Relaxed structures from a DFT study of the reaction O-W(NtBu)2(NMe2)* + H2O → O-W(NtBu)2(OH)* + HNMe2 (co-reactant's ligand exchange; following O-H* + W(NtBu)2(NMe2)2 → O-W(NtBu)2(NMe2)* + HNMe2; the grafted W is bonded to one O of the surface) on α-cristobalite SiO2(101) with 4.9 single silanols per nm²

They can include metastable forms and reference structures, such as a clean host or a free molecule. Learned potentials proposed many of the starting structures, and made any amorphous part.

A slab (C10H39N3O64Si32W), relaxed in r2SCAN+rVV10 with the first 40 atoms held:
149
Lattice="12.8567 0 0 -2.0524 12.6918 0 0 0 25" pbc="T T F"
H 7.08 2.814 6
H 3.353 5.987 6
H -0.375 9.16 6
H 8.755 12.333 6
H 1.73 0.184 6.474
H 10.859 3.357 6.474
H 7.132 6.53 6.474
H 3.405 9.703 6.474
O 5.86 1.102 7.332
O 2.133 4.275 7.332
O 11.262 7.448 7.332
O 7.535 10.621 7.332
Si 6.589 2.542 7.355
Si 2.862 5.715 7.355
Si -0.866 8.888 7.355
Si 8.264 12.061 7.355
Si 2.254 0.295 7.843
O 9.267 0.518 7.774
Si 11.383 3.467 7.843
O 5.539 3.691 7.774
Si 7.656 6.64 7.843
O 1.812 6.864 7.774
Si 3.929 9.813 7.843
O 10.941 10.037 7.774
O 0 2.816 7.898
O 9.129 5.989 7.898
O 5.402 9.162 7.898
O 1.675 12.335 7.898
Si 5.232 0.017 8.345
O 2.383 1.84 8.29
Si 1.505 3.19 8.345
O 11.512 5.013 8.29
Si 10.634 6.363 8.345
O 7.785 8.186 8.29
Si 6.907 9.536 8.345
O 4.058 11.358 8.29
O 7.806 2.577 8.414
O 4.078 5.75 8.414
O 0.351 8.923 8.414
O 9.481 12.096 8.414
Si 10.774 11.237 8.848
Si 9.108 1.72 8.854
O 10.407 2.678 8.863
Si 5.378 4.892 8.855
O 6.681 5.846 8.864
Si 1.65 8.065 8.853
O 2.954 9.019 8.864
O -0.775 12.187 8.866
O 5.242 0.657 9.831
O 1.524 3.837 9.818
O 10.669 7 9.825
O 6.939 10.17 9.825
O 10.52 10.66 10.334
O 8.945 1.15 10.357
O 5.189 4.325 10.359
O 1.458 7.494 10.353
O 0.123 2.121 11.232
O 9.22 5.312 11.221
O 5.506 8.48 11.234
O 1.769 11.649 11.2
Si 4.605 0.377 11.291
Si 0.876 3.557 11.261
Si 10.001 6.731 11.262
Si 6.281 9.905 11.269
O -0.166 4.741 11.615
O 8.974 7.926 11.605
O 5.256 11.099 11.613
O 3.59 1.569 11.695
Si 11.055 10.826 11.85
Si 9.42 1.35 11.894
Si 5.669 4.515 11.895
Si 1.932 7.687 11.89
O -0.333 10.175 11.966
O 7.147 3.911 12.127
O 3.41 7.084 12.124
O 10.896 0.75 12.155
O 9.527 2.915 12.288
O 5.781 6.077 12.295
O 2.038 9.246 12.3
Si 1.184 10.618 12.307
O -1.658 12.38 12.265
O 5.777 0.358 12.404
Si 12.455 1.089 12.377
O 2.047 3.598 12.367
Si 8.691 4.29 12.369
O 11.156 6.742 12.395
Si 4.955 7.46 12.372
O 7.447 9.92 12.39
Si -0.379 5.878 12.748
O 8.363 0.565 12.827
Si 3.348 2.734 12.801
O 4.635 3.719 12.85
O 0.891 6.875 12.828
Si 8.758 9.05 12.752
O 10.039 10.038 12.838
Si 5.067 12.223 12.77
O 1.289 11.358 13.723
O -0.137 1.77 13.836
O 8.905 5.005 13.824
O 5.138 8.171 13.831
H 0.793 1.788 14.119
O 2.924 2.149 14.245
H 9.807 4.958 14.17
O -0.717 5.174 14.18
H 6.043 8.22 14.166
O 8.433 8.324 14.175
H 4.685 10.593 14.244
O 4.943 11.521 14.226
H -0.34 4.301 14.335
H 8.697 7.4 14.259
H 3.485 1.546 14.805
H 6.642 1.311 15.076
H 2.817 7.992 15.093
H 5.52 2.68 15.176
W 1.352 11.609 15.615
C 6.123 1.982 15.759
H 1.221 7.733 15.821
H 10.616 10.792 15.8
N 4.242 0.448 16.001
C 2.288 7.83 16.033
H -0.822 9.757 16.003
H 0.017 0.521 16.228
H 6.872 2.558 16.308
H 4.585 9.32 16.332
N -0.463 11.821 16.252
N 2.051 10.198 16.372
C -1.322 10.65 16.38
H 2.643 6.893 16.468
H 1.609 1.191 16.642
C 5.257 1.181 16.738
C 0.953 0.332 16.765
H 4.587 12.22 16.856
C 2.546 8.998 16.992
H 3.884 2.821 17.116
C 4.047 9.13 17.262
H -1.597 10.48 17.429
C 6.131 0.215 17.534
C 4.522 2.141 17.683
H 4.432 8.206 17.698
H 0.716 0.216 17.831
H 4.244 9.952 17.951
H 6.882 0.767 18.105
H 0.721 8.686 18.12
H 3.468 12.326 18.227
H 5.242 2.734 18.251
C 1.791 8.783 18.308
H 3.9 1.581 18.384
H 2.142 7.874 18.8
H 1.951 9.628 18.98

A slab (C10H39N3O64Si32W), relaxed in r2SCAN+rVV10 with the first 40 atoms held:
149
Lattice="12.8567 0 0 -2.0524 12.6918 0 0 0 25" pbc="T T F"
H 7.08 2.814 6
H 3.353 5.987 6
H -0.375 9.16 6
H 8.755 12.333 6
H 1.73 0.184 6.474
H 10.859 3.357 6.474
H 7.132 6.53 6.474
H 3.405 9.703 6.474
O 5.86 1.102 7.332
O 2.133 4.275 7.332
O 11.262 7.448 7.332
O 7.535 10.621 7.332
Si 6.589 2.542 7.355
Si 2.862 5.715 7.355
Si -0.866 8.888 7.355
Si 8.264 12.061 7.355
Si 2.254 0.295 7.843
O 9.267 0.518 7.774
Si 11.383 3.467 7.843
O 5.539 3.691 7.774
Si 7.656 6.64 7.843
O 1.812 6.864 7.774
Si 3.929 9.813 7.843
O 10.941 10.037 7.774
O 0 2.816 7.898
O 9.129 5.989 7.898
O 5.402 9.162 7.898
O 1.675 12.335 7.898
Si 5.232 0.017 8.345
O 2.383 1.84 8.29
Si 1.505 3.19 8.345
O 11.512 5.013 8.29
Si 10.634 6.363 8.345
O 7.785 8.186 8.29
Si 6.907 9.536 8.345
O 4.058 11.358 8.29
O 7.806 2.577 8.414
O 4.078 5.75 8.414
O 0.351 8.923 8.414
O 9.481 12.096 8.414
Si 5.373 4.891 8.85
Si 10.775 11.238 8.849
Si 9.107 1.721 8.854
O 10.408 2.678 8.864
O 6.681 5.84 8.866
Si 1.652 8.065 8.851
O 2.954 9.021 8.863
O -0.774 12.187 8.866
O 5.256 0.661 9.829
O 1.524 3.841 9.815
O 10.679 6.968 9.84
O 6.945 10.167 9.828
O 5.132 4.312 10.338
O 1.475 7.49 10.348
O 10.53 10.666 10.339
O 8.943 1.164 10.364
O 0.147 2.111 11.227
O 5.575 8.432 11.239
O 1.796 11.63 11.174
Si 4.626 0.358 11.286
Si 0.895 3.55 11.265
O 9.239 5.308 11.285
Si 10.051 6.71 11.3
Si 6.313 9.874 11.278
O -0.148 4.723 11.644
O 9.033 7.916 11.636
O 5.265 11.044 11.639
O 3.602 1.534 11.707
Si 9.425 1.336 11.901
Si 5.665 4.463 11.856
Si 1.972 7.681 11.878
Si 11.081 10.828 11.851
O 7.138 3.814 11.975
O -0.307 10.173 11.954
O 10.909 0.748 12.133
O 3.45 7.072 12.096
O 5.811 6.016 12.282
O 2.079 9.242 12.284
Si 1.214 10.605 12.287
O -1.638 12.381 12.273
O 5.799 0.326 12.398
Si 12.467 1.087 12.37
O 9.506 2.89 12.354
O 2.08 3.58 12.355
Si 8.644 4.253 12.352
O 11.206 6.708 12.428
Si 5 7.411 12.365
O 7.487 9.908 12.391
O 8.386 0.521 12.828
Si 3.364 2.706 12.805
Si -0.313 5.861 12.791
O 0.935 6.888 12.823
Si 8.801 9.048 12.768
Si 5.084 12.188 12.776
O 4.666 3.673 12.851
O 10.075 10.044 12.851
O 1.325 11.355 13.7
O -0.157 1.779 13.83
O 8.737 5.013 13.797
O 5.18 8.099 13.833
H 0.767 1.83 14.123
H 6.088 8.182 14.154
O 8.472 8.337 14.197
O 4.967 11.518 14.248
O 2.933 2.134 14.252
H -0.516 4.221 14.281
O -0.456 5.182 14.253
H 8.804 7.438 14.307
H 4.614 10.623 14.295
H 8.612 4.48 14.584
H 3.485 1.521 14.807
H 6.654 1.275 15.127
H 2.839 7.942 15.072
H 5.529 2.646 15.206
W 1.359 11.576 15.595
C 6.122 1.948 15.799
H 1.236 7.688 15.785
H 10.617 10.724 15.794
N 4.239 0.414 16.006
C 2.299 7.787 16.007
H -0.81 9.699 15.965
H 0.007 0.453 16.203
N -0.462 11.764 16.222
H 4.598 9.262 16.317
N 2.061 10.159 16.338
H 6.859 2.52 16.37
C -1.31 10.585 16.357
H 2.647 6.851 16.452
H 1.594 1.134 16.618
C 0.945 0.269 16.739
C 5.238 1.146 16.763
H 4.574 12.191 16.901
C 2.551 8.958 16.963
H 3.856 2.783 17.119
C 4.05 9.091 17.245
H -1.563 10.407 17.41
C 6.102 0.18 17.572
C 4.489 2.105 17.696
H 4.428 8.173 17.699
H 0.711 0.147 17.805
H 4.244 9.923 17.922
H 0.717 8.652 18.078
H 6.837 0.731 18.162
H 3.426 12.284 18.249
H 5.198 2.701 18.274
C 1.786 8.75 18.274
H 3.858 1.545 18.388
H 2.133 7.843 18.773
H 1.941 9.598 18.943

A slab (C10H39N3O64Si32W), relaxed in r2SCAN+rVV10 with the first 40 atoms held:
149
Lattice="12.8567 0 0 -2.0524 12.6918 0 0 0 25" pbc="T T F"
H 7.08 2.814 6
H 3.353 5.987 6
H -0.375 9.16 6
H 8.755 12.333 6
H 1.73 0.184 6.474
H 10.859 3.357 6.474
H 7.132 6.53 6.474
H 3.405 9.703 6.474
O 5.86 1.102 7.332
O 2.133 4.275 7.332
O 11.262 7.448 7.332
O 7.535 10.621 7.332
Si 6.589 2.542 7.355
Si 2.862 5.715 7.355
Si -0.866 8.888 7.355
Si 8.264 12.061 7.355
Si 2.254 0.295 7.843
O 9.267 0.518 7.774
Si 11.383 3.467 7.843
O 5.539 3.691 7.774
Si 7.656 6.64 7.843
O 1.812 6.864 7.774
Si 3.929 9.813 7.843
O 10.941 10.037 7.774
O 0 2.816 7.898
O 9.129 5.989 7.898
O 5.402 9.162 7.898
O 1.675 12.335 7.898
Si 5.232 0.017 8.345
O 2.383 1.84 8.29
Si 1.505 3.19 8.345
O 11.512 5.013 8.29
Si 10.634 6.363 8.345
O 7.785 8.186 8.29
Si 6.907 9.536 8.345
O 4.058 11.358 8.29
O 7.806 2.577 8.414
O 4.078 5.75 8.414
O 0.351 8.923 8.414
O 9.481 12.096 8.414
Si 10.775 11.238 8.847
Si 9.108 1.721 8.851
O 10.408 2.678 8.862
Si 5.378 4.891 8.851
O 6.679 5.848 8.864
Si 1.648 8.064 8.853
O 2.953 9.018 8.865
O -0.774 12.188 8.866
O 5.262 0.654 9.829
O 1.54 3.829 9.824
O 10.674 7.008 9.821
O 6.909 10.156 9.838
O 5.195 4.298 10.343
O 1.441 7.484 10.348
O 10.522 10.664 10.333
O 8.947 1.153 10.354
O 0.127 2.119 11.224
O 9.215 5.33 11.206
O 1.802 11.646 11.221
Si 4.62 0.382 11.283
Si 0.885 3.55 11.265
Si 10.005 6.742 11.258
O 5.488 8.526 11.326
Si 6.288 9.935 11.312
O 3.584 1.573 11.642
O -0.151 4.737 11.618
O 8.986 7.938 11.61
O 5.307 11.156 11.685
Si 11.073 10.828 11.843
Si 9.435 1.372 11.883
Si 5.686 4.509 11.871
Si 1.936 7.665 11.88
O -0.313 10.179 11.938
O 10.903 0.747 12.138
O 7.162 3.901 12.112
O 3.404 7.032 12.08
O 5.793 6.074 12.24
O 9.568 2.941 12.254
O 2.048 9.222 12.29
Si 1.203 10.599 12.304
O -1.639 12.384 12.259
O 5.774 0.416 12.413
Si 12.459 1.085 12.364
O 2.044 3.572 12.393
Si 8.703 4.298 12.351
O 11.163 6.737 12.389
Si 4.934 7.436 12.393
O 7.476 9.929 12.411
O 8.374 0.633 12.839
Si 3.372 2.725 12.76
O 4.65 3.713 12.828
Si -0.376 5.874 12.75
O 0.896 6.869 12.838
Si 8.788 9.056 12.768
O 10.068 10.045 12.838
Si 5.07 12.294 12.818
O 1.295 11.308 13.741
O -0.141 1.768 13.827
O 8.906 5.007 13.811
O 5.031 8.007 13.906
H 0.776 1.729 14.136
O 3.019 2.077 14.214
H 9.809 4.976 14.157
O -0.716 5.163 14.179
H 8.659 7.381 14.238
O 8.519 8.335 14.199
H 5.857 8.412 14.189
H -0.371 4.273 14.312
O 4.894 11.62 14.269
H 3.628 1.432 14.599
H 4.184 11.976 14.853
H 5.49 2.45 15.178
H 10.55 12.036 15.175
H 6.971 1.486 15.322
W 1.566 11.366 15.629
H 10.628 10.393 15.827
C 6.173 1.974 15.884
H 1.612 7.677 15.932
N 2.831 12.587 15.987
H 3.912 8.445 16.074
C 10.514 11.446 16.092
H 0.283 8.812 16.207
N 2.214 9.661 16.254
H 4.257 10.146 16.398
N 0.033 11.659 16.414
H 0.752 1.287 16.484
H 6.622 2.763 16.49
C 1.298 8.554 16.508
C 3.582 9.326 16.63
H 9.533 11.584 16.551
C 5.446 0.972 16.79
H 3.604 2.117 16.912
C -1.235 11.888 17.054
H 5.191 12.514 17.193
C 0.664 0.682 17.388
C 4.344 1.674 17.582
H 1.295 8.288 17.572
H 3.633 9.107 17.704
C 6.456 0.333 17.751
H 12.541 0.868 17.831
H 1.433 1.001 18.093
H -1.181 9.993 18.109
H 3.835 0.959 18.23
H 4.768 2.468 18.2
C -1.282 11.054 18.339
H 6.918 1.1 18.376
H 3.906 12.299 18.396
H 10.623 11.208 18.853
H -0.471 11.343 19.01

A slab (C10H39N3O64Si32W), relaxed in r2SCAN+rVV10 with the first 40 atoms held:
149
Lattice="12.8567 0 0 -2.0524 12.6918 0 0 0 25" pbc="T T F"
H 7.08 2.814 6
H 3.353 5.987 6
H -0.375 9.16 6
H 8.755 12.333 6
H 1.73 0.184 6.474
H 10.859 3.357 6.474
H 7.132 6.53 6.474
H 3.405 9.703 6.474
O 5.86 1.102 7.332
O 2.133 4.275 7.332
O 11.262 7.448 7.332
O 7.535 10.621 7.332
Si 6.589 2.542 7.355
Si 2.862 5.715 7.355
Si -0.866 8.888 7.355
Si 8.264 12.061 7.355
Si 2.254 0.294 7.843
O 9.266 0.518 7.774
Si 11.383 3.467 7.843
O 5.539 3.691 7.774
Si 7.656 6.64 7.843
O 1.812 6.864 7.774
Si 3.929 9.813 7.843
O 10.942 10.037 7.774
O 0 2.816 7.898
O 9.129 5.989 7.898
O 5.402 9.162 7.898
O 1.675 12.335 7.898
Si 5.232 0.017 8.345
O 2.383 1.84 8.29
Si 1.505 3.19 8.345
O 11.512 5.013 8.29
Si 10.634 6.363 8.345
O 7.785 8.186 8.29
Si 6.907 9.536 8.345
O 4.058 11.358 8.29
O 7.806 2.577 8.414
O 4.078 5.75 8.414
O 0.351 8.923 8.414
O 9.48 12.096 8.414
Si 10.775 11.238 8.848
Si 9.108 1.72 8.854
O 10.408 2.678 8.863
Si 5.377 4.891 8.855
O 6.68 5.847 8.864
Si 1.65 8.065 8.853
O 2.954 9.019 8.865
O -0.775 12.188 8.866
O 5.244 0.658 9.831
O 1.524 3.838 9.817
O 10.671 7.002 9.824
O 6.934 10.168 9.827
O 10.523 10.661 10.335
O 8.948 1.152 10.358
O 5.189 4.32 10.356
O 1.456 7.493 10.353
O 0.123 2.124 11.234
O 9.216 5.318 11.218
O 5.502 8.486 11.247
O 1.768 11.65 11.195
Si 4.604 0.378 11.289
Si 0.876 3.56 11.261
Si 10 6.735 11.26
Si 6.28 9.909 11.274
O -0.165 4.745 11.614
O 8.975 7.932 11.602
O 5.259 11.107 11.619
O 3.588 1.569 11.692
Si 9.423 1.357 11.894
Si 5.67 4.513 11.892
Si 1.932 7.686 11.889
Si 11.056 10.828 11.852
O -0.331 10.177 11.972
O 7.148 3.91 12.125
O 3.408 7.078 12.121
O 10.897 0.754 12.158
O 9.533 2.922 12.283
O 5.782 6.076 12.286
O 2.041 9.245 12.296
Si 1.188 10.618 12.304
O -1.656 12.383 12.265
O 5.773 0.356 12.405
Si 12.457 1.092 12.379
O 2.048 3.602 12.365
Si 8.691 4.294 12.366
O 11.153 6.744 12.395
Si 4.952 7.456 12.376
O 7.449 9.924 12.392
Si -0.381 5.881 12.749
O 8.363 0.579 12.828
Si 3.348 2.735 12.797
O 4.637 3.718 12.848
O 0.888 6.88 12.83
Si 8.76 9.052 12.752
O 10.04 10.041 12.84
Si 5.071 12.234 12.773
O 1.306 11.359 13.72
O -0.133 1.771 13.84
O 8.905 5.011 13.821
O 5.123 8.147 13.843
H 0.797 1.791 14.12
O 2.921 2.151 14.242
H 9.807 4.966 14.166
O -0.718 5.174 14.179
H 8.689 7.393 14.248
H 6.029 8.238 14.168
O 8.439 8.322 14.173
O 4.971 11.551 14.239
H -0.346 4.299 14.33
H 4.571 10.677 14.296
H 3.486 1.549 14.799
H 6.654 1.33 15.072
H 2.811 7.952 15.137
H 5.522 2.693 15.152
W 1.376 11.614 15.611
C 6.126 2.005 15.745
H 1.229 7.737 15.908
H 10.638 10.781 15.853
N 4.255 0.457 15.992
H -0.788 9.753 15.998
C 2.301 7.828 16.093
H 0.034 0.502 16.269
H 6.867 2.591 16.292
H 4.62 9.286 16.288
N -0.435 11.816 16.264
N 2.093 10.21 16.367
C -1.282 10.637 16.403
H 2.655 6.903 16.552
H 1.627 1.184 16.656
C 5.26 1.208 16.727
C 0.98 0.32 16.79
H 4.608 12.265 16.869
C 2.593 9.023 17.008
H 3.871 2.839 17.075
C 4.101 9.15 17.238
C 6.138 0.257 17.538
H -1.523 10.451 17.457
C 4.511 2.172 17.655
H 4.486 8.242 17.709
H 0.763 0.202 17.86
H 4.323 10 17.882
H 6.876 0.821 18.112
H 5.222 2.779 18.22
H 0.794 8.768 18.191
H 3.475 12.364 18.23
C 1.87 8.856 18.349
H 3.889 1.616 18.36
H 2.222 7.957 18.859
H 2.057 9.718 18.991

A slab (C10H39N3O64Si32W), relaxed in r2SCAN+rVV10 with the first 40 atoms held:
149
Lattice="12.8567 0 0 -2.0524 12.6918 0 0 0 27.5" pbc="T T F"
H 7.08 2.814 6
H 3.353 5.987 6
H -0.375 9.16 6
H 8.755 12.333 6
H 1.73 0.184 6.474
H 10.859 3.357 6.474
H 7.132 6.53 6.474
H 3.405 9.703 6.474
O 5.86 1.102 7.332
O 2.133 4.275 7.332
O 11.262 7.448 7.332
O 7.535 10.621 7.332
Si 6.589 2.542 7.355
Si 2.862 5.715 7.355
Si -0.866 8.888 7.355
Si 8.264 12.061 7.355
Si 2.254 0.294 7.843
O 9.266 0.518 7.774
Si 11.383 3.467 7.843
O 5.539 3.691 7.774
Si 7.656 6.64 7.843
O 1.812 6.864 7.774
Si 3.929 9.813 7.843
O 10.942 10.037 7.774
O 0 2.816 7.898
O 9.129 5.989 7.898
O 5.402 9.162 7.898
O 1.675 12.335 7.898
Si 5.232 0.017 8.345
O 2.383 1.84 8.29
Si 1.505 3.19 8.345
O 11.512 5.013 8.29
Si 10.634 6.363 8.345
O 7.785 8.186 8.29
Si 6.907 9.536 8.345
O 4.058 11.358 8.29
O 7.806 2.577 8.414
O 4.078 5.75 8.414
O 0.351 8.923 8.414
O 9.48 12.096 8.414
Si 10.774 11.238 8.848
Si 9.108 1.72 8.854
O 10.408 2.678 8.863
Si 5.377 4.891 8.855
O 6.68 5.847 8.864
Si 1.65 8.065 8.853
O 2.954 9.019 8.865
O -0.775 12.188 8.866
O 5.245 0.658 9.831
O 1.525 3.838 9.817
O 10.671 7.001 9.825
O 6.934 10.168 9.827
O 10.523 10.66 10.335
O 8.948 1.152 10.358
O 5.188 4.32 10.356
O 1.457 7.493 10.352
O 0.126 2.122 11.235
O 9.219 5.315 11.218
O 5.505 8.484 11.246
O 1.77 11.649 11.194
Si 4.606 0.377 11.289
Si 0.878 3.559 11.262
Si 10.002 6.733 11.261
Si 6.281 9.908 11.274
O -0.164 4.743 11.616
O 8.976 7.929 11.605
O 5.259 11.104 11.621
O 3.59 1.568 11.693
Si 9.425 1.356 11.894
Si 5.671 4.511 11.891
Si 1.934 7.685 11.888
Si 11.057 10.826 11.851
O -0.33 10.176 11.969
O 7.149 3.907 12.12
O 3.409 7.077 12.119
O 10.899 0.752 12.157
O 9.534 2.92 12.285
O 5.784 6.074 12.287
O 2.043 9.245 12.296
Si 1.188 10.617 12.302
O -1.655 12.381 12.265
O 5.774 0.355 12.405
Si 12.458 1.09 12.379
O 2.05 3.601 12.366
Si 8.691 4.292 12.366
O 11.156 6.742 12.396
Si 4.953 7.454 12.376
O 7.452 9.923 12.391
Si -0.378 5.88 12.75
O 8.365 0.575 12.828
Si 3.35 2.734 12.798
O 4.639 3.716 12.848
O 0.891 6.879 12.829
Si 8.762 9.051 12.753
O 10.042 10.039 12.84
Si 5.072 12.232 12.774
O 1.304 11.359 13.718
O -0.132 1.768 13.84
O 8.9 5.008 13.821
O 5.123 8.146 13.842
H 0.798 1.788 14.121
O 2.925 2.15 14.243
H 9.8 4.959 14.172
O -0.713 5.175 14.181
H 6.029 8.237 14.168
O 8.441 8.324 14.176
O 4.971 11.55 14.24
H -0.339 4.3 14.334
H 8.689 7.394 14.251
H 4.567 10.678 14.299
H 3.489 1.548 14.799
H 6.668 1.32 15.086
H 2.82 7.946 15.138
H 5.533 2.681 15.153
W 1.377 11.611 15.609
C 6.134 1.996 15.753
H 10.635 10.786 15.837
H 1.232 7.735 15.898
N 4.257 0.454 15.992
H -0.794 9.752 15.973
C 2.303 7.824 16.09
H 0.036 0.5 16.271
H 6.87 2.585 16.304
H 4.621 9.289 16.297
N -0.435 11.811 16.259
N 2.096 10.206 16.362
C -1.286 10.634 16.386
H 2.651 6.898 16.553
H 1.63 1.178 16.662
C 5.262 1.2 16.731
C 0.982 0.314 16.791
H 4.607 12.254 16.879
C 2.591 9.019 17.006
H 3.874 2.833 17.078
C 4.098 9.144 17.244
H -1.528 10.438 17.438
C 6.134 0.247 17.545
C 4.513 2.165 17.658
H 4.481 8.233 17.708
H 0.765 0.19 17.86
H 4.318 9.989 17.896
H 6.87 0.809 18.124
H 5.223 2.771 18.224
H 0.786 8.76 18.179
H 3.466 12.354 18.232
C 1.86 8.854 18.343
H 3.89 1.609 18.362
H 2.213 7.959 18.859
H 2.039 9.72 18.983

A slab (C10H41N3O65Si32W), relaxed in r2SCAN+rVV10 with the first 40 atoms held:
152
Lattice="12.8567 0 0 -2.0524 12.6918 0 0 0 27.5" pbc="T T F"
H 7.08 2.814 6
H 3.353 5.987 6
H -0.375 9.16 6
H 8.755 12.333 6
H 1.73 0.184 6.474
H 10.859 3.357 6.474
H 7.132 6.53 6.474
H 3.405 9.703 6.474
O 5.86 1.102 7.332
O 2.133 4.275 7.332
O 11.262 7.448 7.332
O 7.535 10.621 7.332
Si 6.589 2.542 7.355
Si 2.862 5.715 7.355
Si -0.866 8.888 7.355
Si 8.264 12.061 7.355
Si 2.254 0.294 7.843
O 9.266 0.518 7.774
Si 11.383 3.467 7.843
O 5.539 3.691 7.774
Si 7.656 6.64 7.843
O 1.812 6.864 7.774
Si 3.929 9.813 7.843
O 10.942 10.037 7.774
O 0 2.816 7.898
O 9.129 5.989 7.898
O 5.402 9.162 7.898
O 1.675 12.335 7.898
Si 5.232 0.017 8.345
O 2.383 1.84 8.29
Si 1.505 3.19 8.345
O 11.512 5.013 8.29
Si 10.634 6.363 8.345
O 7.785 8.186 8.29
Si 6.907 9.536 8.345
O 4.058 11.358 8.29
O 7.806 2.577 8.414
O 4.078 5.75 8.414
O 0.351 8.923 8.414
O 9.48 12.096 8.414
Si 9.101 1.718 8.848
O 10.41 2.668 8.866
Si 5.382 4.893 8.851
O 6.681 5.85 8.864
Si 1.651 8.066 8.852
O 2.954 9.02 8.864
Si 10.774 11.237 8.851
O -0.776 12.19 8.866
O 5.256 0.67 9.827
O 1.499 3.779 9.85
O 10.687 7.013 9.818
O 6.954 10.179 9.821
O 8.856 1.141 10.332
O 10.54 10.654 10.338
O 5.219 4.319 10.354
O 1.477 7.488 10.352
O 9.355 5.25 11.214
O 5.56 8.454 11.211
O 1.792 11.655 11.174
Si 4.643 0.37 11.29
Si 0.931 3.556 11.343
Si 10.058 6.707 11.264
Si 6.319 9.885 11.268
O 0.182 2.13 11.459
O 8.979 7.852 11.625
O 5.275 11.053 11.638
O 3.636 1.554 11.738
O -0.081 4.76 11.709
Si 9.433 1.28 11.836
O 10.895 0.606 11.899
Si 5.766 4.509 11.868
Si 1.99 7.694 11.874
Si 11.081 10.8 11.855
O -0.294 10.165 11.954
O 7.246 3.905 12.068
O 3.464 7.073 12.092
O 9.601 2.831 12.263
Si 8.799 4.226 12.347
O 5.855 6.067 12.279
O 2.108 9.26 12.26
Si 1.224 10.612 12.276
O -1.658 12.34 12.316
O 5.818 0.331 12.399
Si 12.372 1.007 12.427
O 2.163 3.632 12.39
O 11.219 6.772 12.385
Si 5.01 7.439 12.351
O 7.492 9.89 12.38
O 8.41 0.515 12.825
Si 3.458 2.754 12.807
O 4.764 3.703 12.843
Si -0.319 5.934 12.805
Si 8.789 9.002 12.751
O 10.087 9.964 12.829
Si 5.101 12.192 12.78
O 0.96 6.924 12.852
O 1.345 11.35 13.697
O 9.005 4.923 13.81
O 5.181 8.144 13.813
O 12.241 1.492 13.955
H 6.088 8.211 14.143
H 9.908 4.889 14.158
O 8.448 8.301 14.184
O 4.968 11.517 14.248
O 3.108 2.24 14.306
O -0.672 5.329 14.264
H 8.734 7.386 14.288
H 4.639 10.612 14.286
H -0.046 2.158 14.379
H -0.045 4.694 14.661
H 3.607 1.548 14.832
H 1.793 3.005 15.017
H 6.734 1.236 15.148
H 2.897 7.902 15.092
H 5.635 2.628 15.191
O 0.91 3.349 15.306
W 1.431 11.567 15.584
H 10.719 10.7 15.668
C 6.202 1.925 15.803
H 1.296 7.703 15.826
H -0.706 9.671 15.775
N 4.279 0.426 15.995
C 2.364 7.782 16.035
H 0.114 0.422 16.244
C -1.222 10.514 16.239
N -0.382 11.705 16.238
H 0.86 3.207 16.255
H 4.697 9.216 16.292
N 2.184 10.168 16.315
H 6.94 2.491 16.374
H 2.698 6.851 16.5
C 1.002 0.157 16.83
C 5.288 1.148 16.758
H 1.683 1.006 16.855
H 4.593 12.173 16.929
C 2.651 8.97 16.961
H 3.937 2.817 17.082
C 4.155 9.075 17.227
H -1.499 10.23 17.262
C 6.121 0.174 17.588
C 4.542 2.127 17.674
H 4.517 8.158 17.696
H 4.372 9.915 17.887
H -1.368 12.62 17.856
H 0.82 8.727 18.098
H 6.857 0.719 18.184
H 5.254 2.713 18.259
C 1.893 8.809 18.283
H 3.427 12.291 18.259
H 3.89 1.583 18.36
H 2.227 7.909 18.804
H 2.069 9.671 18.929
